Relaxed structures from a DFT study of the gas-phase addition MoO2F2 + SiH2Cl2 → MoO(SiH2ClO)ClF2

They can include metastable forms and fragments. Learned potentials proposed many of the starting structures.

A free molecule (2 Cl, 2 F, 2 H, 1 Mo, 2 O and 1 Si atoms, singlet), relaxed in ωB97X-D3(BJ):
10
pbc="F F F"
Mo -0.479 0.539 1.159
Cl 1.749 1.091 1.156
F -2.149 0.459 0.364
F -0.77 2.359 1.167
O -0.728 0.037 2.693
O -0.027 -1.008 0.238
Si 0.53 -1.033 -1.319
H 1.989 -1.227 -1.315
H -0.209 -2.049 -2.086
Cl 0.094 0.832 -2.056
